Relaxed structures from a DFT study of an adlayer of chd on Rh(111)

They can include metastable forms and reference structures, such as a clean host or a free molecule. Learned potentials proposed many of the starting structures, and made any amorphous part.

A slab (C18H24Rh100), relaxed in rev-vdW-DF2 with the first 50 atoms held:
142
Lattice="13.4753 0 0 -6.7377 11.67 0 0 0 25" pbc="T T F"
Rh 0 1.556 6
Rh 2.695 1.556 6
Rh 5.39 1.556 6
Rh 8.085 1.556 6
Rh 10.78 1.556 6
Rh -1.347 3.89 6
Rh 1.348 3.89 6
Rh 4.043 3.89 6
Rh 6.738 3.89 6
Rh 9.433 3.89 6
Rh -2.695 6.224 6
Rh 0 6.224 6
Rh 2.695 6.224 6
Rh 5.39 6.224 6
Rh 8.085 6.224 6
Rh -4.043 8.558 6
Rh -1.347 8.558 6
Rh 1.348 8.558 6
Rh 4.043 8.558 6
Rh 6.738 8.558 6
Rh -5.39 10.892 6
Rh -2.695 10.892 6
Rh 0 10.892 6
Rh 2.695 10.892 6
Rh 5.39 10.892 6
Rh 1.348 0.778 8.2
Rh 4.043 0.778 8.2
Rh 6.738 0.778 8.2
Rh 9.433 0.778 8.2
Rh 12.128 0.778 8.2
Rh 0 3.112 8.2
Rh 2.695 3.112 8.2
Rh 5.39 3.112 8.2
Rh 8.085 3.112 8.2
Rh 10.78 3.112 8.2
Rh -1.347 5.446 8.2
Rh 1.348 5.446 8.2
Rh 4.043 5.446 8.2
Rh 6.738 5.446 8.2
Rh 9.433 5.446 8.2
Rh -2.695 7.78 8.2
Rh 0 7.78 8.2
Rh 2.695 7.78 8.2
Rh 5.39 7.78 8.2
Rh 8.085 7.78 8.2
Rh -4.043 10.114 8.2
Rh -1.347 10.114 8.2
Rh 1.348 10.114 8.2
Rh 4.043 10.114 8.2
Rh 6.738 10.114 8.2
Rh 2.685 0.001 10.356
Rh 5.391 0.023 10.387
Rh 8.087 0.012 10.374
Rh 13.467 0.001 10.385
Rh -1.332 2.329 10.373
Rh 1.345 2.343 10.368
Rh 4.045 2.332 10.366
Rh 6.736 2.328 10.386
Rh 9.437 2.325 10.37
Rh 0.007 4.69 10.379
Rh 2.701 4.678 10.381
Rh 5.397 4.66 10.359
Rh 8.078 4.657 10.365
Rh 10.783 4.66 10.352
Rh -4.042 7.002 10.356
Rh -1.337 6.999 10.366
Rh 1.347 7 10.384
Rh 4.037 6.996 10.363
Rh 6.737 7.01 10.362
Rh -5.393 9.349 10.363
Rh -2.685 9.339 10.362
Rh 0.009 9.341 10.37
Rh 2.687 9.334 10.361
Rh 5.386 9.341 10.368
Rh 4.061 11.658 10.38
Rh 2.703 1.565 12.496
Rh 10.784 1.557 12.523
Rh -1.357 3.882 12.517
Rh 1.351 3.894 12.527
Rh 4.039 3.909 12.511
Rh 9.459 3.913 12.509
Rh -2.715 6.226 12.517
Rh 5.409 6.217 12.521
Rh 8.086 6.228 12.528
Rh 6.745 8.531 12.517
Rh -4.045 8.551 12.523
Rh -1.375 8.567 12.515
Rh 4.057 8.555 12.499
Rh -2.72 10.869 12.516
Rh -0.001 10.883 12.527
Rh 2.676 10.888 12.514
Rh 0.034 1.579 12.649
Rh 8.121 1.575 12.636
Rh 6.762 3.877 12.619
Rh 2.734 6.243 12.646
Rh 1.366 8.546 12.615
Rh -5.394 10.915 12.607
Rh 5.357 1.531 12.718
Rh -0.038 6.207 12.713
Rh 5.358 10.869 12.717
H 10.913 1.374 14.613
C 6.852 3.13 14.627
H 1.277 4.106 14.615
C 1.458 7.841 14.621
H -0.131 11.055 14.601
C -5.968 11.343 14.62
C 0.507 1.136 14.67
C 7.977 2.161 14.671
C 5.521 2.541 14.709
C 2.594 6.881 14.668
C 0.133 7.236 14.703
C 6.322 10.497 14.702
C 5.318 1.133 14.836
C -0.051 5.826 14.84
C 5.009 11.04 14.841
H 1.425 1.701 14.904
H 8.928 2.662 14.913
H 4.678 3.215 14.906
H 3.548 7.388 14.894
H -0.72 7.898 14.902
H 6.475 9.427 14.898
H 4.304 0.81 15.097
H 6.989 4.109 15.113
H -1.061 5.493 15.103
H 1.582 8.814 15.124
H 4.216 10.331 15.105
H -5.061 10.959 15.114
C 6.427 0.231 15.328
C 11.541 0.783 15.34
C 1.072 4.945 15.342
H 8.586 0.261 15.535
C 7.741 0.966 15.592
C -0.631 1.535 15.605
H -0.808 2.621 15.561
H 3.231 5.02 15.588
C 2.37 5.705 15.613
H -0.651 11.377 16.241
H 10.921 0.756 16.255
H 0.737 4.419 16.255
H -0.298 1.306 16.64
H 7.721 1.357 16.632
H 2.323 6.12 16.642

A slab (C18H24Rh100), relaxed in rev-vdW-DF2 with the first 50 atoms held:
142
Lattice="13.4753 0 0 -6.7377 11.67 0 0 0 25" pbc="T T F"
Rh 0 1.556 6
Rh 2.695 1.556 6
Rh 5.39 1.556 6
Rh 8.085 1.556 6
Rh 10.78 1.556 6
Rh -1.347 3.89 6
Rh 1.348 3.89 6
Rh 4.043 3.89 6
Rh 6.738 3.89 6
Rh 9.433 3.89 6
Rh -2.695 6.224 6
Rh 0 6.224 6
Rh 2.695 6.224 6
Rh 5.39 6.224 6
Rh 8.085 6.224 6
Rh -4.043 8.558 6
Rh -1.347 8.558 6
Rh 1.348 8.558 6
Rh 4.043 8.558 6
Rh 6.738 8.558 6
Rh -5.39 10.892 6
Rh -2.695 10.892 6
Rh 0 10.892 6
Rh 2.695 10.892 6
Rh 5.39 10.892 6
Rh 1.348 0.778 8.2
Rh 4.043 0.778 8.2
Rh 6.738 0.778 8.2
Rh 9.433 0.778 8.2
Rh 12.128 0.778 8.2
Rh 0 3.112 8.2
Rh 2.695 3.112 8.2
Rh 5.39 3.112 8.2
Rh 8.085 3.112 8.2
Rh 10.78 3.112 8.2
Rh -1.347 5.446 8.2
Rh 1.348 5.446 8.2
Rh 4.043 5.446 8.2
Rh 6.738 5.446 8.2
Rh 9.433 5.446 8.2
Rh -2.695 7.78 8.2
Rh 0 7.78 8.2
Rh 2.695 7.78 8.2
Rh 5.39 7.78 8.2
Rh 8.085 7.78 8.2
Rh -4.043 10.114 8.2
Rh -1.347 10.114 8.2
Rh 1.348 10.114 8.2
Rh 4.043 10.114 8.2
Rh 6.738 10.114 8.2
Rh -2.688 4.669 10.343
Rh 5.387 4.661 10.344
Rh -5.394 9.342 10.344
Rh 10.776 0 10.39
Rh 13.463 -0.001 10.371
Rh 1.348 2.334 10.376
Rh 4.05 2.324 10.367
Rh 6.741 2.317 10.368
Rh 9.438 2.322 10.367
Rh 12.111 2.322 10.384
Rh 0.004 4.678 10.37
Rh 2.692 4.689 10.384
Rh 8.086 4.662 10.353
Rh -4.038 7.006 10.354
Rh -1.333 7.013 10.364
Rh 1.355 7.004 10.39
Rh 4.032 7.005 10.367
Rh 6.734 7.003 10.352
Rh -2.688 9.345 10.37
Rh 0.011 9.341 10.386
Rh 2.685 9.341 10.386
Rh 5.374 9.341 10.364
Rh -4.023 11.66 10.381
Rh -1.347 11.665 10.392
Rh 1.348 11.658 10.384
Rh 0.01 1.56 12.526
Rh 2.69 1.56 12.523
Rh 8.096 1.591 12.499
Rh -1.354 3.92 12.518
Rh 1.346 3.879 12.526
Rh 4.07 3.88 12.511
Rh 6.748 3.911 12.52
Rh 9.434 3.92 12.511
Rh -2.714 6.22 12.518
Rh 5.415 6.21 12.51
Rh 8.086 6.224 12.529
Rh -4.069 8.541 12.515
Rh -1.382 8.548 12.497
Rh 4.066 8.534 12.498
Rh 6.75 8.542 12.518
Rh -5.411 10.872 12.512
Rh 5.421 1.589 12.636
Rh -0.04 6.233 12.635
Rh 1.324 8.531 12.621
Rh -0.01 10.926 12.614
Rh 2.729 10.888 12.621
Rh 5.399 10.852 12.631
Rh 10.793 1.606 12.722
Rh 2.732 6.192 12.719
Rh -2.74 10.872 12.723
H 2.773 1.403 14.594
H -0.161 1.571 14.588
H 1.447 4.025 14.591
C 1.2 7.778 14.631
C 3.446 11.159 14.631
C -0.597 11.402 14.627
C 10.031 0.938 14.72
C 5.857 1.193 14.666
C 0.08 6.8 14.668
C 2.533 7.188 14.718
C -1.777 10.547 14.715
C 4.852 10.674 14.666
C 11.151 1.817 14.839
C 2.737 5.779 14.837
C -3.098 11.077 14.841
H 9.033 1.335 14.938
H 6.758 1.782 14.903
H -0.882 7.281 14.905
H 3.375 7.856 14.933
H -1.622 9.483 14.93
H 4.913 9.6 14.903
H 10.923 2.854 15.107
H 3.751 5.461 15.102
H 1.06 8.741 15.149
H -3.881 10.36 15.109
H 2.681 10.557 15.149
H 0.304 11.041 15.148
C 3.413 0.822 15.322
C 12.492 1.307 15.318
C 1.628 4.871 15.319
H 4.531 2.676 15.531
H -0.537 4.905 15.526
H 6.803 11.082 15.522
C 4.708 1.59 15.588
C 0.314 5.604 15.586
C 5.774 11.472 15.584
H 2.786 0.795 16.234
H -0.691 1.865 16.228
H 1.969 4.342 16.23
H 5.036 1.373 16.627
H 0.335 5.992 16.626
H 5.427 11.296 16.624

A slab (C18H24Rh100), relaxed in rev-vdW-DF2 with the first 50 atoms held:
142
Lattice="13.4753 0 0 -6.7377 11.67 0 0 0 25" pbc="T T F"
Rh 0 1.556 6
Rh 2.695 1.556 6
Rh 5.39 1.556 6
Rh 8.085 1.556 6
Rh 10.78 1.556 6
Rh -1.347 3.89 6
Rh 1.348 3.89 6
Rh 4.043 3.89 6
Rh 6.738 3.89 6
Rh 9.433 3.89 6
Rh -2.695 6.224 6
Rh 0 6.224 6
Rh 2.695 6.224 6
Rh 5.39 6.224 6
Rh 8.085 6.224 6
Rh -4.043 8.558 6
Rh -1.347 8.558 6
Rh 1.348 8.558 6
Rh 4.043 8.558 6
Rh 6.738 8.558 6
Rh -5.39 10.892 6
Rh -2.695 10.892 6
Rh 0 10.892 6
Rh 2.695 10.892 6
Rh 5.39 10.892 6
Rh 1.348 0.778 8.2
Rh 4.043 0.778 8.2
Rh 6.738 0.778 8.2
Rh 9.433 0.778 8.2
Rh 12.128 0.778 8.2
Rh 0 3.112 8.2
Rh 2.695 3.112 8.2
Rh 5.39 3.112 8.2
Rh 8.085 3.112 8.2
Rh 10.78 3.112 8.2
Rh -1.347 5.446 8.2
Rh 1.348 5.446 8.2
Rh 4.043 5.446 8.2
Rh 6.738 5.446 8.2
Rh 9.433 5.446 8.2
Rh -2.695 7.78 8.2
Rh 0 7.78 8.2
Rh 2.695 7.78 8.2
Rh 5.39 7.78 8.2
Rh 8.085 7.78 8.2
Rh -4.043 10.114 8.2
Rh -1.347 10.114 8.2
Rh 1.348 10.114 8.2
Rh 4.043 10.114 8.2
Rh 6.738 10.114 8.2
Rh 2.683 0 10.354
Rh 5.389 0.023 10.385
Rh 8.087 0.012 10.375
Rh 13.465 0.002 10.385
Rh -1.333 2.328 10.374
Rh 1.341 2.343 10.368
Rh 4.045 2.331 10.365
Rh 6.737 2.327 10.386
Rh 9.438 2.326 10.372
Rh -2.691 4.662 10.355
Rh 0.008 4.681 10.367
Rh 2.702 4.686 10.392
Rh 5.398 4.658 10.356
Rh 8.08 4.656 10.366
Rh -4.042 7.003 10.36
Rh -1.336 7.001 10.361
Rh 1.356 6.998 10.385
Rh 4.039 6.996 10.37
Rh 6.738 7.008 10.357
Rh -5.397 9.348 10.362
Rh -2.692 9.342 10.356
Rh 0.011 9.341 10.371
Rh 2.688 9.333 10.361
Rh 5.379 9.338 10.376
Rh 4.059 11.659 10.382
Rh 2.7 1.563 12.495
Rh 10.789 1.562 12.524
Rh -1.342 3.901 12.522
Rh 1.343 3.892 12.526
Rh 4.051 3.889 12.505
Rh 9.465 3.914 12.51
Rh -2.705 6.227 12.525
Rh 5.419 6.214 12.512
Rh 8.088 6.226 12.529
Rh 4.048 8.549 12.51
Rh 6.741 8.527 12.517
Rh -4.048 8.554 12.524
Rh -1.383 8.569 12.506
Rh -2.726 10.872 12.515
Rh -0.004 10.88 12.525
Rh 2.674 10.887 12.515
Rh 8.125 1.575 12.634
Rh 6.765 3.874 12.621
Rh -0.039 6.244 12.635
Rh 1.325 8.544 12.618
Rh -5.397 10.912 12.605
Rh 5.359 1.525 12.72
Rh 0.033 1.578 12.653
Rh 2.733 6.201 12.722
Rh 5.353 10.864 12.72
H 10.937 1.399 14.612
C 6.849 3.123 14.627
H 1.412 4.087 14.605
C 1.226 7.828 14.623
H -0.107 11.046 14.592
C -5.966 11.334 14.618
C 0.521 1.128 14.668
C 7.98 2.161 14.67
C 5.522 2.526 14.71
C 0.09 6.869 14.662
C 2.55 7.222 14.709
C 6.318 10.497 14.703
C 5.328 1.116 14.835
C 2.734 5.812 14.844
C 5.01 11.053 14.843
H 1.445 1.685 14.899
H 8.928 2.668 14.913
H 4.673 3.192 14.913
H -0.863 7.375 14.888
H 3.404 7.881 14.915
H 6.462 9.427 14.903
H 4.317 0.785 15.097
H 6.982 4.102 15.116
H 3.743 5.485 15.117
H 1.1 8.799 15.128
H 4.21 10.353 15.112
H -5.061 10.944 15.112
C 6.443 0.22 15.321
C 11.554 0.798 15.34
C 1.61 4.926 15.335
H 8.602 0.263 15.526
H -0.554 4.997 15.548
C 7.753 0.962 15.587
C -0.609 1.537 15.609
H -0.773 2.625 15.57
C 0.306 5.682 15.595
H 1.94 4.397 16.249
H -0.631 11.359 16.232
H 10.931 0.779 16.253
H -0.277 1.298 16.642
H 7.732 1.349 16.628
H 0.337 6.084 16.63

A slab (C24H32Rh100), relaxed in rev-vdW-DF2 with the first 50 atoms held:
156
Lattice="13.4753 0 0 -6.7377 11.67 0 0 0 25" pbc="T T F"
Rh 0 1.556 6
Rh 2.695 1.556 6
Rh 5.39 1.556 6
Rh 8.085 1.556 6
Rh 10.78 1.556 6
Rh -1.347 3.89 6
Rh 1.348 3.89 6
Rh 4.043 3.89 6
Rh 6.738 3.89 6
Rh 9.433 3.89 6
Rh -2.695 6.224 6
Rh 0 6.224 6
Rh 2.695 6.224 6
Rh 5.39 6.224 6
Rh 8.085 6.224 6
Rh -4.043 8.558 6
Rh -1.347 8.558 6
Rh 1.348 8.558 6
Rh 4.043 8.558 6
Rh 6.738 8.558 6
Rh -5.39 10.892 6
Rh -2.695 10.892 6
Rh 0 10.892 6
Rh 2.695 10.892 6
Rh 5.39 10.892 6
Rh 1.348 0.778 8.2
Rh 4.043 0.778 8.2
Rh 6.738 0.778 8.2
Rh 9.433 0.778 8.2
Rh 12.128 0.778 8.2
Rh 0 3.112 8.2
Rh 2.695 3.112 8.2
Rh 5.39 3.112 8.2
Rh 8.085 3.112 8.2
Rh 10.78 3.112 8.2
Rh -1.347 5.446 8.2
Rh 1.348 5.446 8.2
Rh 4.043 5.446 8.2
Rh 6.738 5.446 8.2
Rh 9.433 5.446 8.2
Rh -2.695 7.78 8.2
Rh 0 7.78 8.2
Rh 2.695 7.78 8.2
Rh 5.39 7.78 8.2
Rh 8.085 7.78 8.2
Rh -4.043 10.114 8.2
Rh -1.347 10.114 8.2
Rh 1.348 10.114 8.2
Rh 4.043 10.114 8.2
Rh 6.738 10.114 8.2
Rh 4.049 7.002 10.328
Rh 0.001 0.013 10.361
Rh 2.695 0.003 10.371
Rh 10.771 0.006 10.368
Rh 1.347 2.328 10.376
Rh 4.043 2.336 10.388
Rh 6.725 2.328 10.373
Rh 9.443 2.327 10.386
Rh 12.121 2.337 10.386
Rh -2.685 4.665 10.37
Rh 0 4.668 10.371
Rh 2.698 4.662 10.358
Rh 5.376 4.657 10.381
Rh 8.088 4.669 10.383
Rh -4.039 7.006 10.368
Rh -1.347 7.017 10.368
Rh 1.342 7.024 10.374
Rh 6.751 6.999 10.364
Rh -2.693 9.332 10.384
Rh 0 9.331 10.39
Rh 2.691 9.34 10.351
Rh 5.408 9.343 10.368
Rh 8.084 9.324 10.408
Rh -1.347 11.664 10.376
Rh 1.334 11.668 10.351
Rh 8.059 1.546 12.515
Rh 1.355 3.921 12.493
Rh 6.748 3.897 12.52
Rh 9.427 3.905 12.522
Rh -2.676 6.221 12.512
Rh 0.006 6.228 12.518
Rh 2.717 6.233 12.491
Rh 5.376 6.236 12.502
Rh 4.043 8.556 12.475
Rh -5.393 10.918 12.529
Rh -2.717 10.873 12.497
Rh 2.7 10.895 12.497
Rh 5.377 10.895 12.493
Rh 5.388 1.522 12.638
Rh -0.017 1.589 12.613
Rh 2.717 1.555 12.618
Rh -1.319 3.92 12.649
Rh 8.096 6.252 12.618
Rh -0.001 10.868 12.614
Rh 10.733 1.543 12.726
Rh 4.054 3.938 12.727
Rh -4.035 8.549 12.666
Rh 1.407 8.532 12.697
Rh -1.355 8.562 12.671
Rh 6.685 8.585 12.714
C 3.38 1.863 14.625
C -0.6 2.035 14.627
H 9.518 3.721 14.619
H 6.544 3.887 14.621
H 0.279 6.408 14.644
C 8.091 7.009 14.624
C 0.043 10.132 14.616
H -5.695 10.738 14.635
C 11.691 1.185 14.709
C 4.777 1.355 14.666
C 3.252 3.314 14.708
C -0.878 3.498 14.673
C 6.748 7.574 14.686
C -4.288 8.009 14.705
C -1.071 9.147 14.699
C 1.378 9.545 14.668
C 10.374 1.723 14.842
C 4.388 4.171 14.841
C 1.588 8.139 14.808
C 6.513 8.977 14.824
H 2.23 10.222 14.835
H 11.844 0.117 14.91
H 4.791 0.281 14.909
H 2.257 3.729 14.915
H 0.028 4.075 14.917
H 5.909 6.884 14.857
H -3.337 7.527 14.96
H 2.615 7.822 15.022
H -2.015 9.645 14.957
H 9.584 1.011 15.108
H 2.608 1.272 15.146
H 4.171 5.212 15.107
H 8.24 6.037 15.126
H 5.48 9.268 15.052
H -0.072 11.092 15.144
H 0.297 1.665 15.151
C 10.154 3.134 15.342
C 5.713 3.639 15.342
C 0.503 7.245 15.361
C 7.584 9.896 15.359
H 6.728 1.732 15.553
C 5.701 2.132 15.602
C -2.02 3.892 15.607
H -2.195 4.979 15.561
H -1.627 7.297 15.723
C -0.784 8.002 15.67
C -4.584 9.168 15.656
H -3.754 9.891 15.679
H 9.535 3.099 16.259
H 5.996 4.185 16.262
H 0.879 6.732 16.267
H 7.21 10.407 16.267
H 5.338 1.957 16.638
H -1.687 3.665 16.643
H -0.694 8.456 16.68
H -4.648 8.735 16.677

A slab (C24H32Rh100), relaxed in rev-vdW-DF2 with the first 50 atoms held:
156
Lattice="13.4753 0 0 -6.7377 11.67 0 0 0 25" pbc="T T F"
Rh 0 1.556 6
Rh 2.695 1.556 6
Rh 5.39 1.556 6
Rh 8.085 1.556 6
Rh 10.78 1.556 6
Rh -1.347 3.89 6
Rh 1.348 3.89 6
Rh 4.043 3.89 6
Rh 6.738 3.89 6
Rh 9.433 3.89 6
Rh -2.695 6.224 6
Rh 0 6.224 6
Rh 2.695 6.224 6
Rh 5.39 6.224 6
Rh 8.085 6.224 6
Rh -4.043 8.558 6
Rh -1.347 8.558 6
Rh 1.348 8.558 6
Rh 4.043 8.558 6
Rh 6.738 8.558 6
Rh -5.39 10.892 6
Rh -2.695 10.892 6
Rh 0 10.892 6
Rh 2.695 10.892 6
Rh 5.39 10.892 6
Rh 1.348 0.778 8.2
Rh 4.043 0.778 8.2
Rh 6.738 0.778 8.2
Rh 9.433 0.778 8.2
Rh 12.128 0.778 8.2
Rh 0 3.112 8.2
Rh 2.695 3.112 8.2
Rh 5.39 3.112 8.2
Rh 8.085 3.112 8.2
Rh 10.78 3.112 8.2
Rh -1.347 5.446 8.2
Rh 1.348 5.446 8.2
Rh 4.043 5.446 8.2
Rh 6.738 5.446 8.2
Rh 9.433 5.446 8.2
Rh -2.695 7.78 8.2
Rh 0 7.78 8.2
Rh 2.695 7.78 8.2
Rh 5.39 7.78 8.2
Rh 8.085 7.78 8.2
Rh -4.043 10.114 8.2
Rh -1.347 10.114 8.2
Rh 1.348 10.114 8.2
Rh 4.043 10.114 8.2
Rh 6.738 10.114 8.2
Rh 6.74 2.334 10.325
Rh 2.686 0 10.39
Rh -1.344 2.338 10.361
Rh 1.346 2.349 10.368
Rh 9.435 2.33 10.362
Rh 4.036 2.357 10.374
Rh -2.696 4.671 10.39
Rh 0.001 4.669 10.373
Rh 2.699 4.663 10.388
Rh 5.393 4.671 10.361
Rh 8.113 4.663 10.376
Rh -4.026 7 10.374
Rh -1.349 7.003 10.382
Rh 1.347 6.998 10.373
Rh 4.037 6.995 10.354
Rh 6.744 7.005 10.379
Rh -5.398 9.349 10.408
Rh -2.691 9.331 10.363
Rh -0.001 9.336 10.39
Rh 2.681 9.325 10.369
Rh 5.393 9.327 10.366
Rh -6.735 11.666 10.37
Rh -1.346 11.667 10.358
Rh 1.335 11.653 10.376
Rh 4.046 11.662 10.378
Rh 10.783 1.523 12.508
Rh 0.001 1.582 12.516
Rh 2.705 1.57 12.51
Rh 5.407 1.566 12.491
Rh 8.073 1.559 12.495
Rh 6.744 3.876 12.491
Rh -0.001 6.222 12.481
Rh 5.416 6.233 12.508
Rh 8.085 6.23 12.519
Rh -4.036 8.541 12.529
Rh 4.017 8.545 12.507
Rh -2.696 10.908 12.501
Rh 2.706 10.888 12.514
Rh -1.357 3.893 12.593
Rh 2.699 6.209 12.607
Rh 1.344 8.534 12.647
Rh -1.332 8.569 12.623
Rh 5.401 10.872 12.606
Rh 1.337 3.904 12.661
Rh 4.095 3.872 12.71
Rh 9.396 3.853 12.703
Rh -2.676 6.227 12.686
Rh 6.7 8.539 12.673
Rh -5.355 10.918 12.733
Rh 0.006 10.943 12.716
H 2.851 1.798 14.621
C -1.94 4.208 14.605
C 2.701 5.51 14.615
H -4.225 8.74 14.634
C -0.685 8.919 14.627
C 5.959 10.463 14.617
H 2.492 10.915 14.62
C 10.35 3.358 14.661
C 1.56 4.555 14.679
C 4.023 4.895 14.683
C -2.214 5.67 14.693
H 8.225 5.896 14.671
C 0.708 8.398 14.672
C 6.223 9.001 14.693
C -0.8 10.371 14.7
C -6.326 11.304 14.704
H 10.504 2.279 14.82
C 4.196 3.486 14.83
C 9.038 3.893 14.827
C 0.343 11.218 14.83
H 0.26 0.705 14.893
H 0.625 5.079 14.929
H 4.885 5.555 14.863
H -1.298 6.226 14.946
H 0.717 7.327 14.923
H 5.304 8.434 14.92
C -5.015 10.757 14.856
H -1.795 10.796 14.894
H 6.881 0.598 15.075
H 5.209 3.141 15.069
H 8.244 3.172 15.056
H -1.052 3.814 15.124
H 2.603 6.473 15.137
H 5.052 10.852 15.109
H -4.226 11.462 15.131
H -1.469 8.351 15.155
C 1.659 10.677 15.341
C 3.076 2.618 15.357
C 8.835 5.282 15.387
C -4.82 9.351 15.371
C 1.794 3.397 15.646
H 2.655 8.762 15.576
C 1.632 9.172 15.611
H 0.927 2.717 15.662
C -3.326 5.999 15.688
H 7.479 7.555 15.719
C 7.337 8.642 15.672
H -3.484 7.084 15.758
H 3.422 2.086 16.264
H 8.211 5.218 16.299
H -4.181 9.383 16.275
H 1.943 11.228 16.258
H 1.257 9.007 16.644
H 1.872 3.834 16.665
H -2.969 5.668 16.686
H 6.996 8.961 16.681

A slab (C24H32Rh100), relaxed in rev-vdW-DF2 with the first 50 atoms held:
156
Lattice="13.4753 0 0 -6.7377 11.67 0 0 0 25" pbc="T T F"
Rh 0 1.556 6
Rh 2.695 1.556 6
Rh 5.39 1.556 6
Rh 8.085 1.556 6
Rh 10.78 1.556 6
Rh -1.347 3.89 6
Rh 1.348 3.89 6
Rh 4.043 3.89 6
Rh 6.738 3.89 6
Rh 9.433 3.89 6
Rh -2.695 6.224 6
Rh 0 6.224 6
Rh 2.695 6.224 6
Rh 5.39 6.224 6
Rh 8.085 6.224 6
Rh -4.043 8.558 6
Rh -1.347 8.558 6
Rh 1.348 8.558 6
Rh 4.043 8.558 6
Rh 6.738 8.558 6
Rh -5.39 10.892 6
Rh -2.695 10.892 6
Rh 0 10.892 6
Rh 2.695 10.892 6
Rh 5.39 10.892 6
Rh 1.348 0.778 8.2
Rh 4.043 0.778 8.2
Rh 6.738 0.778 8.2
Rh 9.433 0.778 8.2
Rh 12.128 0.778 8.2
Rh 0 3.112 8.2
Rh 2.695 3.112 8.2
Rh 5.39 3.112 8.2
Rh 8.085 3.112 8.2
Rh 10.78 3.112 8.2
Rh -1.347 5.446 8.2
Rh 1.348 5.446 8.2
Rh 4.043 5.446 8.2
Rh 6.738 5.446 8.2
Rh 9.433 5.446 8.2
Rh -2.695 7.78 8.2
Rh 0 7.78 8.2
Rh 2.695 7.78 8.2
Rh 5.39 7.78 8.2
Rh 8.085 7.78 8.2
Rh -4.043 10.114 8.2
Rh -1.347 10.114 8.2
Rh 1.348 10.114 8.2
Rh 4.043 10.114 8.2
Rh 6.738 10.114 8.2
Rh 6.739 2.333 10.326
Rh 2.689 -0.001 10.379
Rh -1.35 2.341 10.357
Rh 1.342 2.348 10.368
Rh 9.434 2.329 10.364
Rh 4.032 2.357 10.375
Rh -0.003 4.669 10.373
Rh 2.697 4.664 10.387
Rh 5.39 4.67 10.36
Rh 8.11 4.662 10.375
Rh 10.776 4.671 10.39
Rh -4.029 7 10.372
Rh -1.35 7.004 10.38
Rh 1.346 7 10.374
Rh 4.035 6.999 10.355
Rh 6.743 7.005 10.378
Rh -2.692 9.331 10.362
Rh -0.001 9.337 10.39
Rh 2.68 9.327 10.367
Rh 5.395 9.333 10.379
Rh 8.076 9.341 10.394
Rh -6.738 11.668 10.373
Rh -1.348 11.667 10.359
Rh 1.334 11.653 10.376
Rh 4.059 11.656 10.399
Rh 10.774 1.534 12.511
Rh -0.004 1.59 12.511
Rh 2.693 1.558 12.51
Rh 5.4 1.566 12.49
Rh 8.068 1.561 12.495
Rh 6.739 3.875 12.49
Rh -0.005 6.224 12.481
Rh 5.409 6.225 12.501
Rh 8.083 6.231 12.519
Rh 4.007 8.546 12.502
Rh -4.043 8.553 12.527
Rh -2.717 10.906 12.505
Rh 2.693 10.892 12.516
Rh -1.366 3.899 12.603
Rh 2.693 6.208 12.612
Rh -1.343 8.57 12.618
Rh -5.386 10.912 12.626
Rh 1.331 3.901 12.652
Rh 4.089 3.87 12.709
Rh 9.389 3.857 12.709
Rh -2.681 6.235 12.669
Rh 1.337 8.539 12.651
Rh 6.703 8.527 12.674
Rh -0.006 10.945 12.715
Rh 5.408 10.887 12.729
H 2.908 1.756 14.625
C -1.966 4.24 14.614
C 2.687 5.488 14.618
H 8.181 5.939 14.648
C -0.711 8.919 14.623
H 2.443 10.941 14.63
C 10.32 3.397 14.677
C 1.553 4.525 14.674
C 4.014 4.885 14.685
C -2.23 5.704 14.681
C 0.686 8.406 14.672
C 6.139 8.744 14.712
C 5.479 10.072 14.721
C -0.837 10.37 14.695
C -5.682 11.028 14.723
C 6.335 11.212 14.747
H 10.465 2.319 14.849
C 4.2 3.478 14.829
C 9.01 3.943 14.83
H -4.299 9.349 14.792
C 0.299 11.224 14.833
H 0.616 5.042 14.931
H 4.871 5.55 14.867
H -1.311 6.255 14.934
H 0.699 7.334 14.924
H 5.424 7.93 14.917
H -1.837 10.787 14.882
H 1.589 0.27 15.014
H 12.676 0.508 15.081
H 6.83 0.603 15.075
H 5.216 3.143 15.065
H 8.21 3.231 15.065
H -1.081 3.847 15.138
H 2.578 6.451 15.143
H -1.493 8.349 15.149
H 4.465 10.158 15.127
C 3.091 2.595 15.35
C 8.809 5.341 15.365
C -5.115 9.783 15.415
C 1.616 10.69 15.351
H 0.932 2.648 15.585
C 1.786 3.346 15.616
C -3.356 6.079 15.641
H -3.52 7.168 15.64
H 2.622 8.777 15.593
C 1.597 9.185 15.619
H 7.763 7.713 15.724
C 7.306 8.71 15.695
H 3.436 2.082 16.269
H 8.193 5.291 16.283
H 1.891 11.242 16.271
H -4.627 10.09 16.361
H 1.822 3.756 16.648
H 1.217 9.017 16.648
H -3.013 5.811 16.663
H 6.876 8.887 16.703
